Relaxed structures from a DFT study of Cl substituting for Co at the coincidence interface of B20 CoSi(001) with two sheets of graphene

They can include metastable forms and reference structures, such as a clean host or a free molecule. Learned potentials proposed many of the starting structures, and made any amorphous part.

A periodic cell (ClCo63Si64), relaxed in r2SCAN+rVV10:
128
Lattice="0 8.7481 8.7481 8.7481 0 8.7481 8.7481 8.7481 0" pbc="T T T"
Cl 1.093 0.721 0.647
Co 4.811 4.865 0.55
Co 3.549 2.703 1.454
Co 7.906 7.048 1.45
Co 5.717 3.591 2.745
Co 5.71 7.956 2.738
Co 1.334 3.594 2.763
Si 4.858 5.733 2.784
Co 10.07 7.929 2.809
Si 9.192 10.186 2.975
Si 3.49 3.547 3.613
Co 2.623 5.764 3.644
Co 6.994 5.772 3.641
Si 7.862 7.924 3.588
Co 2.64 1.388 3.678
Co 6.981 10.145 3.65
Co 4.808 0.488 4.938
Co 0.427 4.86 4.924
Co 4.811 4.864 4.928
Co 9.18 4.853 4.939
Co 4.807 9.233 4.919
Si 5.676 2.725 4.98
Si 5.674 7.092 4.964
Si 10.038 7.073 4.993
Co 9.181 9.221 4.984
Si 10.057 11.475 5.007
Co 3.534 2.673 5.838
Co 7.879 2.696 5.802
Si 2.664 4.9 5.789
Si 7.033 4.91 5.794
Co 3.529 7.032 5.82
Co 7.894 7.048 5.836
Si 7.03 9.276 5.794
Si 11.419 9.273 5.819
Co 7.895 11.42 5.833
Co 12.273 7.034 5.857
Co 5.724 3.573 7.125
Co 10.064 3.573 7.112
Co 1.338 7.914 7.068
Co 10.09 7.948 7.126
Co 5.712 7.95 7.107
Co 14.474 7.96 7.118
Si 4.853 10.091 7.139
Co 5.71 12.324 7.107
Co 10.09 12.321 7.119
Si 9.211 14.446 7.148
Si 4.854 5.719 7.155
Si 9.214 5.73 7.154
Si 9.223 10.098 7.169
Si 13.607 10.1 7.163
Co 7.033 1.375 8.024
Si 7.87 3.509 8.001
Co 2.628 5.745 8.005
Co 6.986 5.767 8.023
Co 11.363 5.765 8.027
Si 3.489 7.897 7.957
Si 7.852 7.909 7.978
Si 12.234 7.908 7.983
Co 2.574 10.143 7.965
Co 6.992 10.142 8.016
Co 11.373 10.14 8.027
Si 7.849 12.275 7.969
Si 12.239 12.278 7.978
Co 6.994 14.511 8.025
Si 10.128 2.985 9.345
Co 4.792 4.868 9.304
Co 9.149 4.938 9.308
Si 5.666 7.084 9.344
Si 10.044 7.107 9.344
Si 14.417 7.093 9.337
Co 4.838 9.234 9.274
Co 9.177 9.234 9.299
Co 13.553 9.238 9.293
Si 5.681 11.475 9.337
Si 10.045 11.45 9.345
Co 9.164 13.564 9.303
Si 9.996 15.704 9.332
Si 14.43 11.469 9.351
Si 15.782 9.252 10.129
Co 7.886 2.7 10.243
Si 7.011 4.918 10.169
Si 11.434 4.951 10.194
Co 3.49 7.04 10.2
Co 7.885 7.058 10.212
Co 12.281 7.061 10.209
Si 7.04 9.276 10.163
Si 11.414 9.28 10.164
Co 7.899 11.417 10.209
Co 12.277 11.419 10.204
Si 7.032 13.644 10.162
Si 11.404 13.63 10.166
Si 2.978 9.233 10.404
Si 9.213 5.742 11.54
Co 5.691 7.96 11.489
Co 10.091 7.957 11.48
Si 9.228 10.097 11.515
Si 13.599 10.098 11.52
Co 10.081 12.322 11.486
Co 14.444 12.339 11.497
Si 9.216 14.463 11.549
Si 13.579 14.476 11.534
Si 4.918 10.153 11.571
Si 7.841 7.906 12.342
Si 12.235 7.909 12.347
Si 7.858 12.293 12.344
Co 6.972 5.778 12.396
Co 7.009 10.146 12.395
Co 11.368 10.139 12.39
Si 12.227 12.277 12.352
Si 16.571 12.32 12.365
Co 11.364 14.494 12.41
Si 12.233 16.606 12.421
Co 9.177 9.215 13.63
Si 10.038 7.076 13.691
Si 10.041 11.464 13.702
Si 14.408 11.464 13.717
Co 13.544 13.607 13.678
Si 14.417 15.837 13.732
Si 7.028 9.266 14.517
Si 11.412 9.255 14.509
Si 11.407 13.64 14.55
Si 15.776 13.655 14.54
Co 7.898 7.037 14.573
Co 12.266 11.411 14.582
Si 9.167 10.061 15.754
Si 13.607 14.475 15.91
Si 12.246 12.298 16.705
Si 16.646 16.679 16.752

A periodic cell (C60ClCo47Si48), relaxed in r2SCAN+rVV10 with the first 46 atoms held:
156
Lattice="8.7486 0 0 0 8.7486 0 1.9064 1.4703 21.3063" pbc="T T T"
C 3.593 1.201 15.536
C 2.238 1.596 15.544
C 1.842 2.95 15.548
C 3.99 8.596 15.549
C 5.925 1.786 15.564
C 4.571 2.179 15.555
C 8.259 2.369 15.584
C 6.903 2.764 15.576
C 9.238 3.348 15.565
C 4.177 3.535 15.566
C 2.821 3.928 15.556
C 6.508 4.119 15.555
C 5.155 4.514 15.559
C 8.843 4.702 15.559
C 7.488 5.097 15.554
C 2.426 5.284 15.564
C 9.821 5.679 15.573
C 4.761 5.868 15.554
C 3.407 6.262 15.568
C 7.092 6.451 15.572
C 5.738 6.847 15.556
C 9.427 7.034 15.595
C 8.072 7.43 15.605
C 3.01 7.617 15.573
C 1.655 8.012 15.579
C 5.343 8.201 15.555
C 7.677 8.786 15.586
C 6.32 9.18 15.57
C 10.008 9.366 15.568
C 8.655 9.762 15.577
Co 3.533 2.921 18.769
Co 7.903 2.899 18.754
Si 2.714 5.113 18.761
Si 7.092 5.099 18.757
Co 3.523 7.294 18.759
Co 7.903 7.28 18.751
Si 2.715 9.491 18.763
Si 7.088 9.472 18.757
Si 5.713 2.848 19.347
Si 10.085 2.848 19.347
Si 5.711 7.226 19.334
Si 10.083 7.224 19.342
Co 4.876 5.074 19.565
Co 9.248 5.068 19.566
Co 4.873 9.445 19.571
Co 9.249 9.444 19.57
Co 3.856 0.49 0.404
Co 8.231 0.49 0.404
Si 2.978 2.717 0.353
Si 7.352 2.716 0.354
Co 3.857 4.865 0.403
Co 8.231 4.865 0.403
Si 2.978 7.089 0.355
Si 7.352 7.089 0.355
Co 1.655 1.4 1.686
Co 6.03 1.397 1.684
Si 0.792 3.548 1.73
Si 5.165 3.545 1.728
Co 1.657 5.776 1.688
Co 6.03 5.772 1.685
Si 0.79 7.92 1.732
Si 5.164 7.917 1.729
Si 3.796 1.357 2.533
Si 8.173 1.357 2.533
Si 3.798 5.729 2.536
Si 8.173 5.732 2.533
Co 2.93 3.593 2.582
Co 7.303 3.589 2.58
Co 2.929 7.962 2.586
Co 7.305 7.964 2.582
Si 1.607 0.536 3.901
Si 5.979 0.531 3.896
Co 0.744 2.68 3.854
Co 5.114 2.677 3.853
Si 1.617 4.915 3.909
Si 5.985 4.906 3.907
Co 5.116 7.045 3.856
Co 0.741 7.052 3.865
Co 3.841 0.49 4.748
Si 2.98 2.727 4.708
Si 7.356 2.713 4.7
Co 8.222 4.872 4.744
Si 2.978 7.094 4.713
Si 7.348 7.096 4.708
Co 8.214 0.49 4.755
Co 3.846 4.868 4.771
Co 1.67 1.418 6.02
Co 6.017 1.395 6.013
Co 1.673 5.789 6.049
Co 6.043 5.777 6.041
Si 5.158 3.543 6.093
Si 0.796 3.565 6.089
Si 0.785 7.943 6.102
Si 5.155 7.906 6.077
Si 8.149 1.335 6.914
Si 3.804 1.355 6.885
Co 2.928 3.575 6.917
Co 7.295 3.573 6.851
Si 3.81 5.717 6.926
Si 8.198 5.729 6.859
Co 2.942 7.932 6.906
Co 7.29 7.972 6.933
Co 0.743 2.633 8.168
Co 5.172 2.634 8.219
Co 5.185 7.043 8.222
Co 0.795 7.067 8.196
Si 1.698 0.6 8.262
Si 5.933 9.255 8.276
Si 5.993 4.814 8.405
Si 1.67 4.883 8.457
Co 8.238 4.82 8.909
Si 7.295 6.818 8.944
Si 7.374 2.732 8.993
Co 3.835 4.832 9.038
Si 3.044 7.01 9.043
Co 3.789 9.226 9.013
Si 2.995 2.664 9.05
Cl 8.722 8.214 9.959
C 4.112 3.466 12.245
C 3.716 4.824 12.241
C 3.526 1.133 12.32
C 5.862 1.718 12.332
C 3.132 2.489 12.292
C 1.777 2.883 12.316
C 5.467 3.072 12.269
C 7.799 3.657 12.321
C 6.445 4.053 12.287
C 1.383 4.239 12.315
C 8.778 4.637 12.341
C 2.359 5.219 12.314
C 6.052 5.408 12.296
C 4.697 5.803 12.275
C 4.301 7.156 12.329
C 4.883 9.488 12.323
C 7.215 1.323 12.438
C 9.549 1.905 12.412
C 8.194 2.302 12.394
C 8.384 5.991 12.436
C 7.029 6.386 12.4
C 1.965 6.571 12.425
C 2.945 7.55 12.39
C 6.633 7.741 12.446
C 5.28 8.134 12.359
C 2.547 8.905 12.415
C 9.362 6.965 12.545
C 1.195 9.301 12.515
C 8.967 8.323 12.622
C 7.609 8.719 12.553
Co 2.643 4.163 20.847
Co 7.018 4.157 20.845
Si 7.898 6.391 20.848
Co 2.642 8.535 20.847
Co 7.017 8.53 20.845
Si 3.524 2.02 20.855
Si 7.897 2.015 20.851
Si 3.525 6.396 20.851

A periodic cell (C60ClCo47Si48), relaxed in r2SCAN+rVV10 with the first 46 atoms held:
156
Lattice="8.7486 0 0 0 8.7486 0 1.9064 1.4703 21.3063" pbc="T T T"
C 3.593 1.201 15.536
C 2.238 1.596 15.544
C 1.842 2.95 15.548
C 3.99 8.596 15.549
C 5.925 1.786 15.564
C 4.571 2.179 15.555
C 8.259 2.369 15.584
C 6.903 2.764 15.576
C 9.238 3.348 15.565
C 4.177 3.535 15.566
C 2.821 3.928 15.556
C 6.508 4.119 15.555
C 5.155 4.514 15.559
C 8.843 4.702 15.559
C 7.488 5.097 15.554
C 2.426 5.284 15.564
C 9.821 5.679 15.573
C 4.761 5.868 15.554
C 3.407 6.262 15.568
C 7.092 6.451 15.572
C 5.738 6.847 15.556
C 9.427 7.034 15.595
C 8.072 7.43 15.605
C 3.01 7.617 15.573
C 1.655 8.012 15.579
C 5.343 8.201 15.555
C 7.677 8.786 15.586
C 6.32 9.18 15.57
C 10.008 9.366 15.568
C 8.655 9.762 15.577
Co 3.533 2.921 18.769
Co 7.903 2.899 18.754
Si 2.714 5.113 18.761
Si 7.092 5.099 18.757
Co 3.523 7.294 18.759
Co 7.903 7.28 18.751
Si 2.715 9.491 18.763
Si 7.088 9.472 18.757
Si 5.713 2.848 19.347
Si 10.085 2.848 19.347
Si 5.711 7.226 19.334
Si 10.083 7.224 19.342
Co 4.876 5.074 19.565
Co 9.248 5.068 19.566
Co 4.873 9.445 19.571
Co 9.249 9.444 19.57
Co 3.859 0.488 0.405
Co 8.231 0.488 0.408
Si 2.979 2.714 0.354
Si 7.353 2.714 0.356
Co 3.859 4.864 0.405
Co 8.232 4.863 0.406
Si 2.98 7.087 0.355
Si 7.353 7.088 0.358
Co 1.659 1.395 1.689
Co 6.033 1.394 1.689
Si 0.792 3.543 1.731
Si 5.168 3.543 1.731
Co 1.658 5.772 1.689
Co 6.034 5.772 1.689
Si 0.791 7.916 1.734
Si 5.167 7.916 1.735
Si 3.803 1.352 2.537
Si 8.172 1.352 2.538
Si 3.802 5.73 2.536
Si 8.175 5.727 2.54
Co 2.933 3.585 2.582
Co 7.306 3.588 2.587
Co 2.934 7.96 2.586
Co 7.304 7.959 2.592
Si 1.609 0.526 3.9
Si 5.984 0.529 3.914
Co 0.744 2.671 3.856
Co 5.126 2.672 3.858
Si 1.614 4.904 3.906
Si 5.995 4.913 3.908
Co 0.743 7.043 3.865
Co 5.117 7.05 3.872
Si 2.988 2.709 4.7
Si 7.356 2.715 4.715
Co 3.852 4.867 4.744
Si 2.98 7.096 4.716
Si 7.353 7.095 4.725
Co 3.846 0.483 4.762
Co 8.217 0.484 4.759
Co 8.225 4.862 4.772
Co 1.662 1.387 6.017
Co 1.681 5.774 6.038
Co 6.06 5.78 6.048
Co 6.042 1.402 6.051
Si 0.797 3.536 6.088
Si 5.189 3.562 6.072
Si 0.789 7.906 6.088
Si 5.156 7.931 6.131
Si 3.784 1.337 6.921
Si 8.204 1.346 6.882
Co 2.933 3.571 6.857
Co 7.319 3.568 6.912
Si 3.832 5.704 6.865
Si 8.191 5.709 6.918
Co 7.293 7.94 6.937
Co 2.932 7.966 6.957
Co 5.129 2.675 8.148
Co 0.818 2.62 8.206
Co 0.816 7.019 8.203
Co 5.154 6.984 8.204
Si 6.113 0.667 8.331
Si 1.616 9.246 8.305
Si 1.632 4.797 8.396
Si 6.054 4.869 8.485
Co 3.862 4.793 8.945
Si 2.915 6.775 8.946
Si 3.011 2.713 9
Co 8.236 4.809 9.023
Si 7.447 6.967 9.026
Co 8.219 9.201 8.993
Si 7.401 2.661 9.054
Cl 4.879 8.507 9.869
C 9.549 1.945 12.294
C 8.194 2.339 12.312
C 3.135 2.527 12.344
C 1.78 2.923 12.28
C 4.113 3.507 12.339
C 7.798 3.694 12.289
C 6.443 4.09 12.325
C 1.385 4.278 12.251
C 8.778 4.674 12.251
C 3.718 4.862 12.31
C 2.362 5.256 12.283
C 8.382 6.03 12.298
C 1.968 6.611 12.306
C 9.362 7.007 12.302
C 8.965 8.36 12.319
C 1.197 9.339 12.316
C 3.53 1.174 12.432
C 7.215 1.362 12.386
C 5.861 1.756 12.431
C 5.466 3.111 12.362
C 6.05 5.444 12.364
C 4.696 5.841 12.383
C 7.027 6.424 12.38
C 2.947 7.588 12.394
C 7.609 8.755 12.388
C 2.551 8.944 12.381
C 4.301 7.193 12.477
C 6.633 7.777 12.47
C 4.883 9.528 12.523
C 5.279 8.17 12.56
Co 2.644 4.162 20.848
Co 7.02 4.156 20.846
Si 7.899 6.39 20.85
Co 2.643 8.534 20.848
Co 7.019 8.529 20.846
Si 3.525 2.018 20.856
Si 7.898 2.014 20.852
Si 3.526 6.394 20.852

A periodic cell (C60ClCo47Si48), relaxed in r2SCAN+rVV10 with the first 46 atoms held:
156
Lattice="8.7486 0 0 0 8.7486 0 1.9064 1.4703 21.3063" pbc="T T T"
C 3.593 1.201 15.536
C 2.238 1.596 15.544
C 1.842 2.95 15.548
C 3.99 8.596 15.549
C 5.925 1.786 15.564
C 4.571 2.179 15.555
C 8.259 2.369 15.584
C 6.903 2.764 15.576
C 9.238 3.348 15.565
C 4.177 3.535 15.566
C 2.821 3.928 15.556
C 6.508 4.119 15.555
C 5.155 4.514 15.559
C 8.843 4.702 15.559
C 7.488 5.097 15.554
C 2.426 5.284 15.564
C 9.821 5.679 15.573
C 4.761 5.868 15.554
C 3.407 6.262 15.568
C 7.092 6.451 15.572
C 5.738 6.847 15.556
C 9.427 7.034 15.595
C 8.072 7.43 15.605
C 3.01 7.617 15.573
C 1.655 8.012 15.579
C 5.343 8.201 15.555
C 7.677 8.786 15.586
C 6.32 9.18 15.57
C 10.008 9.366 15.568
C 8.655 9.762 15.577
Co 3.533 2.921 18.769
Co 7.903 2.899 18.754
Si 2.714 5.113 18.761
Si 7.092 5.099 18.757
Co 3.523 7.294 18.759
Co 7.903 7.28 18.751
Si 2.715 9.491 18.763
Si 7.088 9.472 18.757
Si 5.713 2.848 19.347
Si 10.085 2.848 19.347
Si 5.711 7.226 19.334
Si 10.083 7.224 19.342
Co 4.876 5.074 19.565
Co 9.248 5.068 19.566
Co 4.873 9.445 19.571
Co 9.249 9.444 19.57
Co 3.854 0.491 0.406
Co 8.228 0.491 0.406
Si 2.975 2.717 0.356
Si 7.349 2.716 0.356
Co 3.853 4.865 0.405
Co 8.228 4.865 0.404
Si 2.975 7.089 0.357
Si 7.349 7.088 0.356
Co 1.652 1.403 1.691
Co 6.025 1.4 1.688
Si 0.786 3.546 1.736
Si 5.158 3.543 1.733
Co 1.651 5.773 1.689
Co 6.025 5.771 1.687
Si 0.787 7.921 1.732
Si 5.16 7.918 1.731
Si 3.792 1.357 2.54
Si 8.168 1.359 2.536
Si 3.79 5.729 2.537
Si 8.168 5.729 2.536
Co 2.922 3.589 2.592
Co 7.299 3.59 2.586
Co 2.924 7.966 2.587
Co 7.298 7.963 2.582
Si 1.61 0.543 3.907
Si 5.977 0.533 3.905
Co 0.732 2.681 3.872
Co 5.106 2.674 3.864
Si 1.6 4.909 3.915
Si 5.972 4.905 3.9
Co 5.106 7.05 3.856
Co 0.741 7.051 3.858
Co 8.214 0.497 4.742
Si 2.966 2.727 4.725
Si 7.342 2.726 4.715
Si 2.969 7.095 4.716
Si 7.35 7.088 4.7
Co 3.838 0.495 4.772
Co 3.83 4.865 4.76
Co 8.208 4.863 4.762
Co 1.67 1.413 6.047
Co 6.038 1.406 6.036
Co 6.019 5.769 6.016
Si 5.148 3.539 6.088
Si 0.769 3.565 6.128
Co 1.655 5.783 6.052
Si 0.799 7.941 6.074
Si 5.154 7.917 6.088
Si 3.799 1.346 6.917
Si 8.19 1.338 6.859
Co 2.905 3.578 6.937
Si 3.811 5.727 6.888
Si 8.143 5.716 6.921
Co 7.291 7.949 6.854
Co 2.929 7.95 6.914
Co 7.288 3.599 6.953
Co 0.761 2.622 8.199
Co 5.172 2.658 8.205
Co 5.17 7.006 8.209
Co 0.737 7.051 8.15
Si 5.966 4.882 8.302
Si 1.716 5.04 8.345
Si 5.984 9.18 8.387
Si 1.66 9.253 8.477
Si 7.273 2.404 8.94
Co 8.217 9.171 8.93
Si 3.052 2.613 9.029
Co 3.821 4.843 9.011
Si 7.365 7.091 8.995
Co 3.838 9.203 9.019
Si 3.004 7.05 9.061
Cl 9.19 4.121 9.872
C 3.638 1.152 12.292
C 7.327 1.343 12.338
C 5.973 1.736 12.301
C 5.578 3.09 12.319
C 4.224 3.484 12.322
C 3.825 4.839 12.318
C 6.16 5.422 12.343
C 4.806 5.818 12.293
C 4.411 7.172 12.283
C 3.055 7.566 12.3
C 6.744 7.756 12.302
C 5.389 8.15 12.266
C 9.076 8.339 12.332
C 7.722 8.736 12.319
C 2.659 8.922 12.305
C 1.306 9.319 12.338
C 4.995 9.506 12.258
C 9.66 1.925 12.413
C 8.305 2.32 12.43
C 3.243 2.507 12.354
C 1.891 2.903 12.45
C 6.556 4.069 12.384
C 2.47 5.233 12.407
C 7.139 6.401 12.364
C 2.076 6.588 12.365
C 9.471 6.984 12.381
C 7.908 3.675 12.491
C 1.497 4.258 12.523
C 8.493 6.006 12.452
C 8.887 4.655 12.555
Co 2.641 4.163 20.849
Co 7.016 4.157 20.847
Si 7.895 6.39 20.849
Co 2.64 8.536 20.848
Co 7.015 8.53 20.846
Si 3.522 2.02 20.856
Si 7.895 2.015 20.852
Si 3.522 6.395 20.852

A periodic cell (C60ClCo47Si48), relaxed in r2SCAN+rVV10 with the first 46 atoms held:
156
Lattice="8.7486 0 0 0 8.7486 0 1.9064 1.4703 21.3063" pbc="T T T"
C 3.593 1.201 15.536
C 2.238 1.596 15.544
C 1.842 2.95 15.548
C 3.99 8.596 15.549
C 5.925 1.786 15.564
C 4.571 2.179 15.555
C 8.259 2.369 15.584
C 6.903 2.764 15.576
C 9.238 3.348 15.565
C 4.177 3.535 15.566
C 2.821 3.928 15.556
C 6.508 4.119 15.555
C 5.155 4.514 15.559
C 8.843 4.702 15.559
C 7.488 5.097 15.554
C 2.426 5.284 15.564
C 9.821 5.679 15.573
C 4.761 5.868 15.554
C 3.407 6.262 15.568
C 7.092 6.451 15.572
C 5.738 6.847 15.556
C 9.427 7.034 15.595
C 8.072 7.43 15.605
C 3.01 7.617 15.573
C 1.655 8.012 15.579
C 5.343 8.201 15.555
C 7.677 8.786 15.586
C 6.32 9.18 15.57
C 10.008 9.366 15.568
C 8.655 9.762 15.577
Co 3.533 2.921 18.769
Co 7.903 2.899 18.754
Si 2.714 5.113 18.761
Si 7.092 5.099 18.757
Co 3.523 7.294 18.759
Co 7.903 7.28 18.751
Si 2.715 9.491 18.763
Si 7.088 9.472 18.757
Si 5.713 2.848 19.347
Si 10.085 2.848 19.347
Si 5.711 7.226 19.334
Si 10.083 7.224 19.342
Co 4.876 5.074 19.565
Co 9.248 5.068 19.566
Co 4.873 9.445 19.571
Co 9.249 9.444 19.57
Co 3.854 0.491 0.405
Co 8.227 0.491 0.406
Si 2.975 2.717 0.353
Si 7.349 2.716 0.357
Co 3.855 4.865 0.403
Co 8.227 4.864 0.405
Si 2.976 7.089 0.355
Si 7.348 7.089 0.356
Co 1.651 1.402 1.688
Co 6.027 1.402 1.688
Si 0.784 3.545 1.733
Si 5.16 3.545 1.734
Co 1.651 5.772 1.687
Co 6.025 5.772 1.687
Si 0.786 7.92 1.731
Si 5.162 7.92 1.73
Si 3.794 1.36 2.534
Si 8.167 1.357 2.539
Si 3.795 5.73 2.534
Si 8.164 5.73 2.536
Co 2.926 3.59 2.584
Co 7.296 3.589 2.591
Co 2.925 7.964 2.58
Co 7.298 7.966 2.586
Si 1.604 0.534 3.904
Si 5.985 0.544 3.906
Co 0.732 2.674 3.863
Co 5.107 2.681 3.871
Si 1.599 4.905 3.898
Si 5.974 4.908 3.913
Co 0.733 7.05 3.855
Co 5.116 7.052 3.857
Co 3.841 0.5 4.741
Si 2.968 2.728 4.714
Si 7.341 2.727 4.724
Si 2.977 7.089 4.698
Si 7.344 7.095 4.713
Co 8.213 0.495 4.77
Co 3.835 4.864 4.76
Co 8.205 4.864 4.757
Co 1.666 1.407 6.035
Co 6.044 1.414 6.046
Co 1.646 5.769 6.014
Co 6.029 5.784 6.049
Si 0.774 3.539 6.087
Si 5.142 3.565 6.13
Si 0.782 7.917 6.086
Si 5.174 7.943 6.069
Si 3.818 1.341 6.86
Si 8.175 1.344 6.915
Co 7.279 3.576 6.935
Si 3.769 5.72 6.917
Si 8.189 5.728 6.882
Co 7.304 7.949 6.909
Co 2.919 7.954 6.851
Co 2.917 3.601 6.953
Co 5.112 7.058 8.145
Co 5.138 2.625 8.207
Co 0.797 2.653 8.202
Co 0.801 7.005 8.207
Si 1.596 4.881 8.3
Si 6.095 5.046 8.333
Si 1.613 9.181 8.388
Si 6.035 9.255 8.474
Si 2.899 2.409 8.94
Co 3.845 9.179 8.931
Si 7.428 2.605 9.025
Co 8.201 4.839 8.998
Si 2.993 7.102 8.992
Co 8.212 9.191 9.015
Si 7.379 7.043 9.052
Cl 4.835 4.16 9.866
C 7.275 1.312 12.349
C 9.608 1.896 12.304
C 8.255 2.29 12.345
C 1.839 2.874 12.344
C 1.443 4.228 12.338
C 8.836 4.623 12.314
C 8.441 5.978 12.306
C 7.084 6.371 12.348
C 2.025 6.561 12.328
C 9.42 6.956 12.284
C 3.005 7.539 12.339
C 6.69 7.727 12.326
C 5.337 8.122 12.346
C 9.025 8.311 12.267
C 7.669 8.707 12.294
C 2.61 8.895 12.306
C 1.256 9.29 12.28
C 3.588 1.124 12.354
C 5.921 1.708 12.406
C 3.193 2.479 12.405
C 7.856 3.644 12.37
C 2.421 5.206 12.387
C 6.108 5.394 12.444
C 4.359 7.143 12.382
C 4.942 9.477 12.358
C 5.527 3.059 12.503
C 4.169 3.454 12.515
C 6.504 4.039 12.466
C 3.773 4.812 12.493
C 4.753 5.79 12.462
Co 2.64 4.163 20.848
Co 7.016 4.158 20.847
Si 7.896 6.39 20.849
Co 2.639 8.535 20.847
Co 7.016 8.53 20.846
Si 3.522 2.02 20.856
Si 7.896 2.016 20.852
Si 3.522 6.395 20.851

A periodic cell (C60ClCo47Si48), relaxed in r2SCAN+rVV10 with the first 46 atoms held:
156
Lattice="8.7486 0 0 0 8.7486 0 1.9064 1.4703 21.3063" pbc="T T T"
C 3.593 1.201 15.536
C 2.238 1.596 15.544
C 1.842 2.95 15.548
C 3.99 8.596 15.549
C 5.925 1.786 15.564
C 4.571 2.179 15.555
C 8.259 2.369 15.584
C 6.903 2.764 15.576
C 9.238 3.348 15.565
C 4.177 3.535 15.566
C 2.821 3.928 15.556
C 6.508 4.119 15.555
C 5.155 4.514 15.559
C 8.843 4.702 15.559
C 7.488 5.097 15.554
C 2.426 5.284 15.564
C 9.821 5.679 15.573
C 4.761 5.868 15.554
C 3.407 6.262 15.568
C 7.092 6.451 15.572
C 5.738 6.847 15.556
C 9.427 7.034 15.595
C 8.072 7.43 15.605
C 3.01 7.617 15.573
C 1.655 8.012 15.579
C 5.343 8.201 15.555
C 7.677 8.786 15.586
C 6.32 9.18 15.57
C 10.008 9.366 15.568
C 8.655 9.762 15.577
Co 3.533 2.921 18.769
Co 7.903 2.899 18.754
Si 2.714 5.113 18.761
Si 7.092 5.099 18.757
Co 3.523 7.294 18.759
Co 7.903 7.28 18.751
Si 2.715 9.491 18.763
Si 7.088 9.472 18.757
Si 5.713 2.848 19.347
Si 10.085 2.848 19.347
Si 5.711 7.226 19.334
Si 10.083 7.224 19.342
Co 4.876 5.074 19.565
Co 9.248 5.068 19.566
Co 4.873 9.445 19.571
Co 9.249 9.444 19.57
Co 3.859 0.489 0.405
Co 8.233 0.489 0.406
Si 2.979 2.716 0.354
Si 7.354 2.715 0.356
Co 3.859 4.864 0.405
Co 8.232 4.864 0.405
Si 2.98 7.088 0.355
Si 7.354 7.088 0.356
Co 1.659 1.398 1.689
Co 6.034 1.397 1.687
Si 0.793 3.545 1.732
Si 5.169 3.545 1.732
Co 1.658 5.773 1.688
Co 6.035 5.771 1.689
Si 0.794 7.918 1.732
Si 5.168 7.917 1.731
Si 3.801 1.357 2.533
Si 8.177 1.355 2.538
Si 3.8 5.729 2.539
Si 8.176 5.724 2.541
Co 2.933 3.591 2.58
Co 7.307 3.589 2.587
Co 2.934 7.962 2.584
Co 7.308 7.961 2.586
Si 1.61 0.522 3.909
Si 5.995 0.536 3.901
Co 0.744 2.678 3.858
Co 5.12 2.677 3.861
Si 1.614 4.912 3.909
Si 5.994 4.908 3.917
Co 0.743 7.045 3.858
Co 5.118 7.046 3.858
Si 2.981 2.729 4.703
Si 7.361 2.723 4.718
Si 2.973 7.103 4.723
Si 7.356 7.084 4.71
Co 3.852 0.497 4.751
Co 8.228 0.477 4.752
Co 3.846 4.873 4.765
Co 8.225 4.869 4.78
Co 1.671 1.412 6.014
Co 6.055 1.4 6.029
Co 6.058 5.774 6.05
Si 0.784 3.549 6.092
Si 5.174 3.558 6.097
Co 1.645 5.784 6.054
Si 5.172 7.928 6.064
Si 0.759 7.878 6.165
Si 8.18 1.321 6.887
Si 3.842 1.384 6.86
Co 2.936 3.581 6.887
Co 7.291 3.565 6.919
Si 3.77 5.748 6.891
Co 7.31 7.923 6.902
Co 2.909 7.981 6.913
Si 8.252 5.762 6.973
Co 5.158 7.054 8.142
Co 0.754 2.667 8.183
Co 5.172 2.67 8.219
Si 1.744 0.693 8.284
Si 1.559 4.849 8.348
Si 5.941 4.876 8.403
Si 6.053 9.26 8.406
Si 7.273 6.929 8.948
Co 3.867 9.271 8.949
Si 7.388 2.573 9.02
Si 3.013 2.703 9.029
Co 8.148 4.777 8.997
Co 3.731 4.935 9.003
Si 3.107 7.12 9.012
Co 8.285 9.109 8.966
Cl 0.932 7.663 9.906
C 3.495 1.114 12.31
C 5.832 1.7 12.281
C 3.102 2.471 12.29
C 1.748 2.866 12.319
C 5.436 3.054 12.252
C 4.081 3.449 12.254
C 7.769 3.639 12.302
C 6.414 4.034 12.275
C 1.353 4.221 12.336
C 8.748 4.619 12.345
C 3.685 4.806 12.28
C 6.02 5.389 12.294
C 4.666 5.784 12.296
C 4.269 7.137 12.344
C 5.248 8.115 12.321
C 4.852 9.469 12.284
C 7.185 1.305 12.361
C 9.518 1.887 12.386
C 8.165 2.284 12.355
C 2.33 5.201 12.365
C 8.353 5.973 12.436
C 6.998 6.367 12.374
C 2.915 7.531 12.434
C 6.603 7.721 12.378
C 7.581 8.7 12.448
C 2.518 8.887 12.427
C 1.937 6.551 12.489
C 1.164 9.284 12.488
C 9.329 6.947 12.56
C 8.932 8.306 12.562
Co 2.644 4.162 20.848
Co 7.02 4.157 20.846
Si 7.899 6.39 20.85
Co 2.643 8.535 20.847
Co 7.019 8.529 20.846
Si 3.525 2.02 20.856
Si 7.899 2.015 20.852
Si 3.526 6.395 20.852
